Relaxed point defects in Sn3O4 (Pbcn)

Each is one defect in a periodic cell, named by the atoms that it adds and removes. Nearby atoms may have rearranged, and its site needn't be the most stable one. Unless it was free, the lattice is the bulk crystal's, which may come from another functional.

One O vacancy (O63Sn48, charge -1, atomic moments summing to 0.6 μB), loosely relaxed in r2SCAN+rVV10:
111
Lattice="9.713 -5.746 0 -9.713 -5.746 0 0 0 -16.0548" pbc="T T T"
Sn -0.072 -7.22 -14.66
Sn 7.274 -4.361 -14.657
Sn -7.317 -4.34 -14.728
Sn 4.826 -7.329 -14.615
Sn -4.893 -7.179 -14.597
Sn 2.457 -4.389 -14.618
Sn -0.028 -1.533 -14.633
Sn -2.444 -4.446 -14.543
O 1.398 -8.423 -13.876
O -8.762 -5.566 -13.862
O 5.813 -5.581 -13.851
O -3.422 -8.426 -13.825
O 0.954 -5.568 -13.823
O -3.342 -2.683 -13.806
O 1.445 -2.718 -13.798
O -3.934 -5.56 -13.663
O -6.107 -3.812 -13.091
O -1.318 -9.679 -12.908
O -6.043 -6.848 -12.891
O -1.16 -6.799 -12.886
O 3.694 -6.773 -12.912
O 3.558 -3.953 -12.864
O -1.268 -3.948 -12.851
O -1.102 -1.095 -12.862
Sn -0.014 -10.998 -12.054
Sn 2.426 -8.141 -12.089
Sn -2.458 -8.121 -12.021
Sn 0.013 -5.278 -12.006
Sn 4.868 -5.276 -12.04
Sn -2.403 -2.407 -11.987
Sn 2.43 -2.412 -11.997
Sn -5.02 -5.238 -11.868
O 1.327 -9.706 -11.262
O 1.141 -6.84 -11.198
O 5.985 -6.829 -11.189
O 6.166 -3.968 -11.197
O -3.753 -6.847 -11.094
O 1.313 -3.955 -11.142
O -3.512 -3.939 -11.117
O 1.192 -1.02 -11.139
O -1.431 -8.458 -10.257
O 3.412 -8.439 -10.297
O 8.726 -5.553 -10.262
O -0.924 -5.595 -10.201
O 3.906 -5.56 -10.23
O -1.409 -2.686 -10.196
O 3.407 -2.665 -10.177
Sn -7.005 -4.691 -9.755
Sn 0.076 -7.312 -9.429
Sn 4.873 -7.276 -9.436
Sn -2.406 -4.392 -9.387
Sn 2.437 -4.373 -9.383
Sn 7.235 -4.345 -9.406
Sn 0.026 -1.432 -9.386
Sn -4.699 -7.369 -9.271
Sn 0.027 -10.01 -6.685
Sn -7.258 -7.139 -6.655
Sn -2.413 -7.126 -6.674
Sn 2.459 -7.099 -6.658
Sn 7.298 -7.11 -6.659
Sn -4.889 -4.244 -6.672
Sn 4.831 -4.247 -6.659
Sn -0.025 -4.243 -6.648
O -3.401 -8.801 -5.835
O 1.475 -8.793 -5.844
O -8.723 -5.928 -5.82
O -3.894 -5.929 -5.847
O 0.965 -5.924 -5.823
O 5.824 -5.922 -5.819
O -3.394 -3.053 -5.839
O 1.446 -3.058 -5.805
O -1.115 -10.403 -4.913
O -6.158 -7.544 -4.87
O -1.307 -7.532 -4.889
O 3.552 -7.528 -4.877
O -5.986 -4.665 -4.887
O -1.127 -4.658 -4.875
O 3.726 -4.66 -4.875
O -1.306 -1.786 -4.885
Sn -2.426 -9.094 -4.049
Sn 2.429 -9.09 -4.038
Sn -4.857 -6.217 -4.041
Sn -0.007 -6.22 -4.028
Sn 4.853 -6.213 -4.025
Sn -2.438 -3.343 -4.035
Sn 2.422 -3.346 -4.018
Sn 0 -0.469 -4.038
O 1.132 -10.41 -3.172
O -3.57 -7.546 -3.184
O 1.29 -7.544 -3.17
O 6.146 -7.54 -3.172
O -3.726 -4.671 -3.171
O 1.132 -4.674 -3.157
O 5.995 -4.666 -3.17
O 1.285 -1.793 -3.162
O -1.47 -8.788 -2.247
O 3.397 -8.789 -2.236
O -5.826 -5.919 -2.234
O -0.973 -5.919 -2.227
O 3.898 -5.915 -2.215
O 8.741 -5.913 -2.239
O -1.475 -3.047 -2.227
O 3.382 -3.047 -2.215
Sn 0.009 -9.97 -1.419
Sn -7.311 -7.101 -1.402
Sn -2.467 -7.109 -1.417
Sn 2.407 -7.11 -1.407
Sn 7.257 -7.103 -1.407
Sn -4.841 -4.24 -1.404
Sn 0.008 -4.235 -1.403
Sn 4.884 -4.221 -1.405

One O vacancy (O63Sn48, charge -3, atomic moments summing to 0.5 μB), relaxed in r2SCAN+rVV10:
111
Lattice="9.713 -5.746 0 -9.713 -5.746 0 0 0 -16.0548" pbc="T T T"
Sn -7.15 -4.533 -14.755
Sn -4.884 -7.283 -14.659
Sn 4.856 -7.298 -14.671
Sn 7.33 -4.389 -14.691
Sn 0.015 -7.328 -14.642
Sn 2.442 -4.473 -14.59
Sn -2.376 -4.425 -14.642
Sn -0.027 -1.526 -14.577
O 1.713 -8.44 -14.428
O -3.402 -8.466 -13.857
O -8.707 -5.606 -13.946
O 5.872 -5.604 -13.869
O -3.332 -2.721 -13.855
O -3.854 -5.626 -13.829
O 1.495 -2.75 -13.83
O 1.001 -5.666 -13.714
O -1.282 -9.698 -13
O -5.959 -6.914 -12.887
O 3.803 -6.88 -12.938
O -6.163 -4.082 -12.93
O -1.283 -4.033 -12.876
O 3.557 -4.047 -12.856
O -1.017 -6.935 -12.779
O -1.026 -1.096 -12.799
Sn 2.292 -8.167 -12.098
Sn -2.397 -8.235 -12.037
Sn 4.898 -5.362 -12.045
Sn -4.86 -5.335 -12.021
Sn 2.451 -2.47 -12.004
Sn -2.356 -2.424 -12.037
Sn 0.249 -10.844 -11.922
Sn -0.025 -5.334 -11.916
O -3.729 -6.931 -11.203
O 6.02 -6.907 -11.188
O -3.56 -3.993 -11.207
O 6.205 -4.047 -11.192
O 1.209 -3.905 -11.159
O 1.205 -1.172 -11.118
O 1.209 -6.439 -10.629
O 3.434 -8.571 -10.181
O -1.386 -8.537 -10.242
O -5.783 -5.661 -10.191
O 3.956 -5.655 -10.236
O 8.72 -5.686 -10.163
O -1.183 -5.638 -10.195
O 3.43 -2.859 -10.243
O -1.468 -2.772 -10.205
Sn 2.297 -4.654 -9.495
Sn -4.832 -7.407 -9.442
Sn 4.905 -7.36 -9.428
Sn -7.338 -4.464 -9.428
Sn 7.283 -4.47 -9.394
Sn -2.567 -4.369 -9.388
Sn 0.054 -1.583 -9.424
Sn -0.13 -7.213 -9.221
Sn 0.019 -9.978 -6.679
Sn -7.244 -7.064 -6.726
Sn -2.474 -7.051 -6.667
Sn 2.414 -7.082 -6.673
Sn 7.276 -7.077 -6.673
Sn -4.944 -4.187 -6.68
Sn -0.021 -4.192 -6.681
Sn 4.803 -4.19 -6.691
O -3.422 -8.746 -5.836
O 1.432 -8.74 -5.799
O -8.733 -5.902 -5.814
O -3.944 -5.863 -5.826
O 0.972 -5.86 -5.818
O 5.813 -5.865 -5.836
O -3.43 -2.996 -5.825
O 1.438 -2.993 -5.838
O -1.122 -10.347 -4.896
O -6.185 -7.458 -4.883
O -1.326 -7.463 -4.905
O 3.53 -7.467 -4.882
O -1.145 -4.604 -4.892
O 3.721 -4.595 -4.886
O -1.324 -1.73 -4.873
O -5.995 -4.577 -4.847
Sn -2.432 -9.031 -4.053
Sn 2.409 -9.018 -4.007
Sn -0.018 -6.152 -4.038
Sn 4.848 -6.154 -4.044
Sn -4.888 -6.15 -4.015
Sn -2.454 -3.289 -4.035
Sn 2.409 -3.276 -4.048
Sn -0.007 -0.421 -4.031
O 1.119 -10.357 -3.168
O -3.574 -7.484 -3.183
O 1.272 -7.473 -3.165
O 6.132 -7.482 -3.168
O -3.737 -4.616 -3.157
O 1.118 -4.605 -3.172
O 5.994 -4.61 -3.182
O 1.279 -1.744 -3.152
O -1.467 -8.74 -2.251
O 3.394 -3.004 -2.25
O 3.362 -8.733 -2.193
O -5.835 -5.872 -2.198
O -0.986 -5.865 -2.235
O 3.893 -5.862 -2.241
O 8.738 -5.871 -2.227
O -1.474 -3.004 -2.231
Sn 0.009 -9.933 -1.396
Sn -7.312 -7.09 -1.373
Sn -2.46 -7.067 -1.411
Sn 7.259 -7.07 -1.393
Sn 2.389 -7.021 -1.386
Sn -4.858 -4.178 -1.367
Sn 0.012 -4.188 -1.394
Sn 4.877 -4.185 -1.419

One interstitial Sn atom (O64Sn49, charge +2), loosely relaxed in r2SCAN+rVV10:
113
Lattice="9.713 -5.746 0 -9.713 -5.746 0 0 0 -16.0548" pbc="T T T"
Sn 2.37 -8.746 -15.733
Sn -4.622 -7.356 -14.764
Sn 4.886 -7.295 -14.587
Sn -0.196 -7.201 -14.554
Sn 7.401 -4.514 -14.572
Sn -2.404 -4.403 -14.583
Sn 2.447 -4.435 -14.591
Sn -0.163 -1.709 -14.518
Sn -6.936 -5.455 -14.261
O 1.392 -8.385 -13.871
O -3.299 -8.543 -13.803
O -8.871 -5.722 -13.764
O -3.86 -5.646 -13.762
O 0.879 -5.555 -13.795
O 5.824 -5.619 -13.781
O 1.497 -2.72 -13.781
O -3.427 -2.774 -13.728
O 3.717 -6.907 -12.872
O -6.058 -6.841 -12.881
O -1.257 -9.75 -12.815
O -1.22 -6.832 -12.792
O -6.154 -4.105 -12.832
O -1.273 -3.958 -12.832
O 3.561 -4.014 -12.824
O -1.225 -1.125 -12.785
Sn 2.4 -8.252 -12.061
Sn 4.837 -5.356 -11.964
Sn -0.041 -11.112 -11.928
Sn -2.425 -8.249 -11.941
Sn -4.786 -5.351 -11.919
Sn -0.017 -5.324 -11.943
Sn -2.451 -2.479 -11.904
Sn 2.42 -2.5 -11.941
O 1.301 -9.795 -11.178
O 1.099 -6.933 -11.186
O -3.784 -6.973 -11.135
O 5.944 -6.914 -11.103
O -3.513 -4.055 -11.06
O 6.168 -4.066 -11.123
O 1.297 -4.034 -11.093
O 1.111 -1.173 -11.113
O 3.378 -8.53 -10.249
O -5.818 -5.654 -10.17
O 3.856 -5.648 -10.176
O 3.389 -2.776 -10.153
O -1.471 -8.532 -10.148
O -0.955 -5.649 -10.143
O 8.748 -5.65 -10.121
O -1.448 -2.768 -10.125
Sn 0.051 -7.353 -9.377
Sn 4.818 -7.345 -9.352
Sn -7.313 -4.446 -9.389
Sn -4.855 -7.333 -9.322
Sn 2.403 -4.46 -9.316
Sn 7.246 -4.47 -9.324
Sn -2.396 -4.449 -9.271
Sn 0.041 -1.58 -9.306
Sn 0.003 -9.969 -6.667
Sn -2.439 -7.087 -6.725
Sn 2.456 -7.063 -6.669
Sn 7.316 -7.085 -6.689
Sn -4.862 -4.207 -6.673
Sn 0.014 -4.181 -6.681
Sn 4.833 -4.207 -6.69
Sn -7.236 -7.076 -6.643
O -3.399 -8.764 -5.87
O 1.489 -8.768 -5.872
O 0.96 -5.877 -5.855
O 5.845 -5.883 -5.879
O -8.719 -5.893 -5.819
O -3.875 -5.888 -5.844
O -3.39 -3.003 -5.839
O 1.484 -3.021 -5.821
O -1.068 -10.338 -4.867
O -6.157 -7.501 -4.867
O -1.35 -7.463 -4.935
O 3.544 -7.465 -4.888
O -5.962 -4.626 -4.9
O 3.76 -4.627 -4.902
O -1.055 -4.54 -4.867
O -1.321 -1.707 -4.887
Sn 2.437 -9.064 -4.069
Sn -2.413 -9.038 -4.08
Sn -0.057 -6.164 -4.091
Sn 4.91 -6.181 -4.081
Sn -4.845 -6.184 -4.047
Sn -2.415 -3.276 -4.047
Sn 2.451 -3.338 -4.032
Sn 0.018 -0.445 -4.033
O 1.196 -7.544 -3.281
O 1.179 -10.408 -3.153
O -3.58 -7.528 -3.164
O 6.137 -7.521 -3.154
O -3.685 -4.636 -3.201
O 6.06 -4.643 -3.217
O 1.266 -1.826 -3.172
O 1.264 -4.785 -3.078
O 3.366 -8.632 -2.297
O -0.984 -5.874 -2.255
O 3.992 -5.811 -2.271
O -1.465 -8.74 -2.243
O 8.787 -5.88 -2.197
O -5.808 -5.843 -2.241
O -1.462 -2.992 -2.228
O 3.417 -3.006 -2.237
Sn 2.262 -6.683 -1.738
Sn 0.022 -9.912 -1.469
Sn -7.303 -7.067 -1.452
Sn -4.825 -4.095 -1.527
Sn 4.99 -4.119 -1.467
Sn -2.462 -7.059 -1.435
Sn 7.26 -7.056 -1.404
Sn -0.025 -4.198 -1.378

One interstitial Sn atom (O64Sn49, charge +4), loosely relaxed in r2SCAN+rVV10:
113
Lattice="9.713 -5.746 0 -9.713 -5.746 0 0 0 -16.0548" pbc="T T T"
Sn 2.347 -9.945 -14.985
Sn -2.567 -9.889 -14.912
Sn 2.309 -4.438 -14.851
Sn -2.459 -4.533 -14.764
Sn -5.056 -7.273 -14.667
Sn -0.017 -7.317 -14.696
Sn 5.029 -7.265 -14.728
Sn 0.027 -1.49 -14.673
O -8.598 -5.568 -13.916
O 1.482 -8.456 -13.81
O -3.587 -8.433 -13.793
O -3.966 -5.665 -13.831
O 0.982 -5.663 -13.848
O -3.465 -2.909 -13.809
O 1.415 -2.795 -13.842
O 6.11 -5.619 -13.698
O -1.382 -9.684 -13.079
O 3.575 -4.069 -13.058
O -1.33 -4.183 -12.953
O 3.837 -6.961 -12.938
O -1.149 -6.913 -12.931
O -1.137 -1.35 -12.853
O -6.216 -6.858 -12.768
O -6.306 -4.19 -12.839
Sn -2.473 -8.139 -12.061
Sn -7.782 -5.501 -12.073
Sn 4.754 -5.349 -12.087
Sn 2.469 -8.142 -12.021
Sn 7.78 -5.51 -11.998
Sn -4.759 -5.351 -12.005
Sn -0.003 -5.421 -12.047
Sn -2.416 -2.751 -12.045
Sn 2.408 -2.752 -12.033
O 6.206 -6.856 -11.313
O 1.147 -6.906 -11.158
O 6.304 -4.19 -11.247
O 1.13 -1.346 -11.224
O -3.846 -6.961 -11.147
O 1.315 -4.18 -11.129
O 1.38 -9.674 -10.999
O -3.583 -4.075 -11.026
O -6.122 -5.616 -10.393
O -1.48 -8.463 -10.277
O 3.589 -8.429 -10.285
O 3.957 -5.66 -10.263
O 3.448 -2.906 -10.265
O -0.993 -5.668 -10.249
O 8.596 -5.569 -10.158
O -1.432 -2.798 -10.229
Sn -5.038 -7.261 -9.356
Sn 0.015 -7.311 -9.395
Sn 5.051 -7.257 -9.413
Sn -0.037 -1.496 -9.402
Sn 2.446 -4.542 -9.324
Sn 2.566 -9.884 -9.168
Sn -2.322 -4.455 -9.237
Sn -2.338 -9.942 -9.084
Sn -0.02 -9.89 -6.605
Sn -7.265 -7.009 -6.619
Sn -2.399 -7.041 -6.614
Sn 2.477 -7.031 -6.618
Sn 7.335 -6.978 -6.592
Sn -0.002 -4.167 -6.624
Sn -4.828 -4.147 -6.624
Sn 4.803 -4.139 -6.582
O -3.4 -8.713 -5.804
O 1.464 -8.71 -5.821
O -8.757 -5.829 -5.821
O -3.875 -5.842 -5.826
O 0.983 -5.85 -5.821
O 5.811 -5.829 -5.805
O 1.474 -2.964 -5.832
O -3.355 -2.949 -5.833
O -1.138 -10.337 -4.879
O -6.148 -7.469 -4.888
O -1.285 -7.476 -4.88
O 3.575 -7.469 -4.874
O -5.981 -4.595 -4.906
O -1.115 -4.593 -4.884
O -1.284 -1.71 -4.859
O 3.719 -4.592 -4.843
Sn -2.434 -9.019 -4.006
Sn 2.445 -9.019 -4.026
Sn 0.005 -6.151 -4.014
Sn -4.851 -6.147 -4.028
Sn 4.861 -6.146 -3.998
Sn -2.407 -3.268 -4.022
Sn 2.415 -3.267 -4.014
Sn 0.004 -0.388 -4.013
O 1.15 -10.337 -3.152
O -3.562 -7.468 -3.158
O 1.299 -7.475 -3.152
O -3.709 -4.592 -3.185
O 1.294 -1.71 -3.173
O 6.159 -7.469 -3.147
O 1.126 -4.593 -3.147
O 5.994 -4.595 -3.123
O -1.45 -8.709 -2.214
O 3.412 -8.714 -2.23
O -5.8 -5.83 -2.22
O -0.97 -5.849 -2.205
O 3.89 -5.841 -2.199
O 8.768 -5.828 -2.205
O -1.462 -2.964 -2.207
O 3.368 -2.949 -2.206
Sn 0.032 -9.887 -1.426
Sn -7.325 -6.985 -1.437
Sn -2.465 -7.035 -1.41
Sn 2.411 -7.043 -1.416
Sn 7.275 -7.014 -1.413
Sn 0.013 -4.161 -1.408
Sn -4.793 -4.136 -1.446
Sn 4.84 -4.141 -1.409

One interstitial Sn atom (O64Sn49, charge -2), loosely relaxed in r2SCAN+rVV10:
113
Lattice="9.713 -5.746 0 -9.713 -5.746 0 0 0 -16.0548" pbc="T T T"
Sn -4.859 -5.732 -15.941
Sn 2.319 -10.083 -14.777
Sn 2.389 -4.526 -14.657
Sn -5.275 -8.097 -14.593
Sn -0.018 -7.344 -14.582
Sn 4.802 -7.347 -14.589
Sn 7.341 -4.485 -14.612
Sn -2.268 -4.415 -14.575
Sn -0.031 -1.582 -14.606
O -3.39 -8.555 -13.814
O -8.722 -5.675 -13.789
O 5.761 -5.617 -13.803
O -3.806 -5.538 -13.842
O 1.396 -2.828 -13.761
O -3.323 -2.706 -13.83
O 0.912 -5.648 -13.718
O 1.349 -8.515 -13.61
O -6.215 -4.071 -12.904
O -1.319 -9.806 -12.809
O -5.966 -7.061 -12.839
O 3.758 -6.981 -12.775
O -1.159 -6.908 -12.817
O 3.441 -4.149 -12.752
O -1.282 -4.021 -12.754
O -1.134 -1.159 -12.827
Sn -4.879 -5.395 -12.134
Sn 0.02 -11.104 -11.994
Sn -2.453 -8.232 -12.01
Sn 4.834 -5.382 -11.968
Sn -2.446 -2.476 -11.978
Sn 2.362 -2.53 -11.957
Sn 2.42 -8.273 -11.934
Sn -0.017 -5.386 -11.925
O -3.725 -6.883 -11.174
O -3.622 -4.026 -11.175
O 1.285 -9.808 -11.053
O 6.003 -6.883 -11.094
O 6.103 -4.015 -11.129
O 1.107 -1.176 -11.108
O 1.136 -6.909 -11.038
O 1.232 -4.033 -11.034
O -5.835 -5.67 -10.279
O -1.499 -8.523 -10.186
O 8.727 -5.653 -10.196
O 3.359 -2.791 -10.155
O 3.397 -8.548 -10.137
O -1.016 -5.664 -10.142
O 3.893 -5.665 -10.138
O -1.53 -2.773 -10.146
Sn -4.843 -7.319 -9.428
Sn -2.548 -4.478 -9.406
Sn 7.239 -4.468 -9.387
Sn -0.025 -1.59 -9.352
Sn -0.027 -7.345 -9.321
Sn 4.879 -7.347 -9.34
Sn -7.27 -4.519 -9.349
Sn 2.403 -4.482 -9.321
Sn 0.009 -9.895 -6.701
Sn -2.453 -6.97 -6.677
Sn 7.293 -7.002 -6.705
Sn 0.015 -4.158 -6.678
Sn 4.816 -4.136 -6.685
Sn -7.193 -7.011 -6.629
Sn 2.455 -7.03 -6.648
Sn -4.887 -4.168 -6.605
O -3.41 -8.686 -5.887
O -8.715 -5.824 -5.872
O 5.796 -5.825 -5.891
O -3.371 -2.954 -5.881
O 1.506 -2.964 -5.877
O 1.474 -8.711 -5.837
O -3.898 -5.822 -5.762
O 0.978 -5.838 -5.832
O -1.152 -10.323 -4.983
O -1.305 -7.42 -4.967
O -1.25 -1.706 -4.993
O -6.111 -7.458 -4.865
O 3.585 -7.474 -4.904
O -6.004 -4.598 -4.863
O -1.117 -4.568 -4.926
O 3.695 -4.596 -4.931
Sn -2.436 -8.962 -4.09
Sn 4.851 -6.111 -4.064
Sn -2.375 -3.215 -4.08
Sn -0.006 -0.359 -4.089
Sn 2.432 -9.008 -4.014
Sn -0.027 -6.129 -4.033
Sn 2.431 -3.256 -4.048
Sn -4.852 -6.096 -3.908
O 6.24 -7.353 -3.284
O 5.944 -4.518 -3.258
O 1.273 -1.71 -3.26
O 1.133 -10.328 -3.198
O 1.306 -7.427 -3.212
O 1.124 -4.574 -3.204
O -3.738 -4.455 -3.205
O -3.524 -7.422 -3.119
O -1.368 -8.708 -2.413
O 8.753 -5.841 -2.311
O -1.413 -2.912 -2.279
O 3.381 -8.684 -2.221
O -5.902 -5.874 -2.204
O 3.925 -5.861 -2.229
O -0.996 -5.803 -2.238
O 3.335 -2.999 -2.211
Sn -7.411 -7.014 -1.462
Sn 4.9 -4.136 -1.452
Sn -0.024 -9.902 -1.434
Sn 2.365 -7.02 -1.405
Sn 7.274 -6.983 -1.391
Sn 0.026 -4.14 -1.432
Sn -4.465 -3.474 -1.45
Sn -2.341 -7.133 -1.27

One interstitial Sn atom (O64Sn49, charge -4), loosely relaxed in r2SCAN+rVV10:
113
Lattice="9.713 -5.746 0 -9.713 -5.746 0 0 0 -16.0548" pbc="T T T"
Sn 2.718 -8.83 -15.543
O 0.198 -0.27 -15.491
Sn 4.987 -7.066 -14.756
Sn -0.426 -2.053 -14.705
Sn -4.953 -7.215 -14.575
Sn -0.102 -7.22 -14.598
Sn -2.465 -4.423 -14.601
Sn 2.456 -4.368 -14.611
Sn 7.305 -4.324 -14.604
Sn -7.701 -5.584 -14.492
O -3.419 -8.399 -13.757
O 1.467 -8.256 -13.793
O 0.876 -5.469 -13.845
O -3.433 -2.698 -13.787
O 1.468 -2.673 -13.786
O -3.935 -5.58 -13.717
O 6.057 -5.553 -13.539
O -1.273 -9.64 -12.874
O 3.81 -6.828 -12.873
O -1.068 -1.171 -12.886
O -1.131 -6.82 -12.798
O -1.369 -4.013 -12.775
O 3.523 -4.033 -12.802
O -6.189 -4.045 -12.691
O -5.824 -6.999 -12.626
Sn 0.219 -10.99 -12.227
Sn 2.508 -8.19 -12.033
Sn -2.449 -8.145 -11.975
Sn 0.007 -5.278 -11.984
Sn -2.441 -2.378 -11.992
Sn -4.86 -5.265 -11.907
Sn 4.878 -5.303 -11.94
Sn 2.438 -2.464 -11.944
O 1.22 -6.789 -11.173
O 1.282 -3.966 -11.081
O -3.558 -3.92 -11.065
O 1.233 -1.098 -11.084
O 1.255 -9.555 -10.98
O -3.635 -6.763 -11.017
O 6.031 -6.818 -11.018
O 6.108 -3.909 -11.049
O 8.814 -5.565 -10.389
O -1.458 -8.444 -10.179
O -0.893 -5.604 -10.154
O -1.428 -2.708 -10.19
O 3.43 -8.42 -10.123
O -5.791 -5.589 -10.07
O 3.91 -5.597 -10.132
O 3.393 -2.766 -10.112
Sn 0.138 -7.357 -9.458
Sn 7.356 -4.461 -9.442
Sn -2.398 -4.414 -9.376
Sn 0.027 -1.436 -9.43
Sn -4.813 -7.31 -9.337
Sn 4.905 -7.27 -9.292
Sn -7.292 -4.351 -9.326
Sn 2.398 -4.447 -9.335
Sn -7.275 -7.075 -6.686
Sn -2.404 -7.115 -6.673
Sn 0.002 -4.252 -6.695
Sn 0.012 -9.946 -6.61
Sn 2.473 -7.151 -6.584
Sn 7.344 -7.079 -6.614
Sn 4.864 -4.29 -6.636
Sn -4.88 -4.202 -6.633
O -3.912 -5.931 -5.885
O 1.495 -3.053 -5.9
O -3.38 -8.815 -5.839
O -8.74 -5.905 -5.815
O 0.973 -5.935 -5.85
O 5.84 -5.937 -5.766
O -3.364 -3.035 -5.835
O 1.469 -8.785 -5.719
O -6.117 -7.566 -4.966
O -1.157 -4.696 -4.979
O -1.135 -10.412 -4.883
O -1.29 -7.554 -4.92
O -6.014 -4.675 -4.903
O 3.723 -4.707 -4.896
O -1.242 -1.789 -4.882
O 3.579 -7.561 -4.833
Sn -4.867 -6.22 -4.065
Sn 2.452 -3.337 -4.078
Sn -2.437 -9.096 -4.008
Sn -0.02 -6.218 -4.049
Sn -2.385 -3.348 -4.039
Sn 0.023 -0.426 -3.981
Sn 2.453 -9.089 -3.88
Sn 4.847 -6.242 -3.947
O -3.697 -4.688 -3.258
O 1.074 -4.592 -3.308
O -3.572 -7.531 -3.222
O 6.195 -7.542 -3.167
O 1.36 -1.762 -3.238
O 1.135 -10.413 -3.075
O 1.306 -7.484 -3.136
O 5.965 -4.671 -3.144
O -0.991 -5.885 -2.278
O -1.424 -3.108 -2.263
O 3.407 -3.122 -2.27
O 3.533 -8.858 -2.221
O -1.488 -8.77 -2.241
O -5.792 -5.989 -2.248
O 3.856 -5.946 -2.163
O 8.722 -5.927 -2.23
Sn -2.456 -7.092 -1.423
Sn -4.755 -4.305 -1.436
Sn 0.166 -4.246 -1.395
Sn -2.378 -1.451 -1.377
Sn 2.423 -1.445 -1.409
Sn 2.047 -6.684 -1.302
Sn 4.878 -4.29 -1.331
Sn -0.05 -10.018 -1.179

One interstitial Sn atom (O64Sn49, charge +3, atomic moments summing to 0.8 μB), loosely relaxed in r2SCAN+rVV10:
113
Lattice="9.713 -5.746 0 -9.713 -5.746 0 0 0 -16.0548" pbc="T T T"
Sn 2.351 -8.695 -15.804
Sn -4.661 -7.369 -14.746
Sn 4.863 -7.318 -14.585
Sn -0.209 -7.205 -14.564
Sn 2.45 -4.47 -14.602
Sn 7.388 -4.517 -14.602
Sn -2.406 -4.412 -14.605
Sn -0.158 -1.727 -14.562
Sn -6.95 -5.37 -14.298
O 1.409 -8.384 -13.919
O -3.31 -8.548 -13.826
O -8.865 -5.716 -13.829
O -3.881 -5.636 -13.801
O 0.875 -5.565 -13.809
O 5.804 -5.63 -13.824
O -3.433 -2.779 -13.758
O 1.499 -2.74 -13.83
O -6.085 -6.808 -12.972
O -1.253 -9.742 -12.86
O 3.699 -6.89 -12.897
O -6.144 -4.08 -12.877
O 3.579 -3.997 -12.864
O -1.275 -3.95 -12.863
O -1.233 -6.825 -12.813
O -1.225 -1.119 -12.839
Sn 2.386 -8.235 -12.081
Sn -0.043 -11.111 -11.977
Sn -2.426 -8.251 -11.964
Sn -4.78 -5.336 -11.952
Sn -0.027 -5.317 -11.96
Sn 4.839 -5.348 -11.987
Sn 2.415 -2.496 -11.989
Sn -2.445 -2.472 -11.933
O 1.305 -9.798 -11.231
O -3.809 -6.982 -11.191
O 1.083 -6.93 -11.205
O 6.179 -4.071 -11.151
O 1.11 -1.168 -11.172
O 5.939 -6.916 -11.141
O -3.508 -4.049 -11.086
O 1.298 -4.03 -11.133
O 3.376 -8.529 -10.286
O -1.472 -8.524 -10.171
O -5.835 -5.654 -10.228
O -0.963 -5.642 -10.16
O 3.853 -5.645 -10.207
O 8.752 -5.645 -10.167
O -1.442 -2.762 -10.158
O 3.39 -2.77 -10.207
Sn -4.862 -7.325 -9.367
Sn 0.045 -7.343 -9.384
Sn 4.816 -7.343 -9.382
Sn -7.321 -4.445 -9.428
Sn 2.402 -4.448 -9.355
Sn 0.05 -1.571 -9.351
Sn 7.255 -4.47 -9.349
Sn -2.395 -4.432 -9.285
Sn -2.443 -7.102 -6.71
Sn 7.315 -7.095 -6.677
Sn -4.862 -4.218 -6.657
Sn 0.026 -4.19 -6.651
Sn 4.831 -4.216 -6.665
Sn 0.016 -9.973 -6.636
Sn -7.236 -7.089 -6.603
Sn 2.471 -7.07 -6.612
O 5.844 -5.895 -5.856
O -3.399 -8.776 -5.843
O 1.496 -8.776 -5.817
O -8.713 -5.9 -5.778
O -3.873 -5.897 -5.825
O 0.969 -5.884 -5.81
O -3.391 -3.011 -5.819
O 1.486 -3.031 -5.769
O -1.356 -7.466 -4.912
O -5.943 -4.621 -4.861
O 3.774 -4.622 -4.855
O -1.331 -1.704 -4.862
O -1.051 -10.337 -4.827
O -6.161 -7.499 -4.819
O 3.525 -7.453 -4.8
O -1.028 -4.532 -4.823
Sn -2.408 -9.043 -4.056
Sn -0.064 -6.18 -4.063
Sn 4.927 -6.178 -4.05
Sn 2.447 -9.083 -4.021
Sn -4.831 -6.19 -4.025
Sn -2.412 -3.279 -4.03
Sn 2.461 -3.34 -3.986
Sn 0.014 -0.456 -4.002
O 1.174 -7.574 -3.223
O -3.661 -4.652 -3.179
O 6.075 -4.651 -3.178
O 1.196 -10.437 -3.105
O -3.583 -7.547 -3.131
O 6.129 -7.537 -3.119
O 1.253 -1.842 -3.122
O 1.308 -4.838 -3.014
O -1.456 -8.741 -2.212
O 3.345 -8.66 -2.21
O -0.978 -5.876 -2.226
O 8.789 -5.882 -2.154
O -5.792 -5.844 -2.214
O 4.018 -5.811 -2.214
O -1.467 -2.989 -2.203
O 3.398 -2.995 -2.173
Sn 2.262 -6.636 -1.764
Sn 0.024 -9.911 -1.451
Sn -4.782 -4.108 -1.502
Sn -2.462 -7.057 -1.408
Sn 7.254 -7.061 -1.374
Sn -7.308 -7.027 -1.433
Sn 5.005 -4.086 -1.441
Sn -0.043 -4.19 -1.347
